Relaxed crystal structures

GdScO3 (Ibca), relaxed in r2SCAN:
{"group": "Ibca", "cell": {"a": 10.253, "b": 10.296, "c": 10.438}, "sites": [["Sc", "8b", 0.25, 0.25, 0.25], ["Sc", "8c", 0.9626, 0, 0.25], ["Gd", "8d", 0.25, 0.9689, 0], ["Gd", "8e", 0, 0.25, 0.9645], ["O", "16f", 0.3904, 0.1493, 0.3721], ["O", "16f", 0.3842, 0.392, 0.1629], ["O", "16f", 0.1586, 0.3764, 0.3795]]}

La3GdO6 (Ia-3), relaxed in r2SCAN:
{"group": "Ia-3", "cell": {"a": 11.239}, "sites": [["Gd", "8b", 0.25, 0.25, 0.25], ["La", "24d", 0.969, 0, 0.25], ["O", "48e", 0.3855, 0.1529, 0.3772]]}
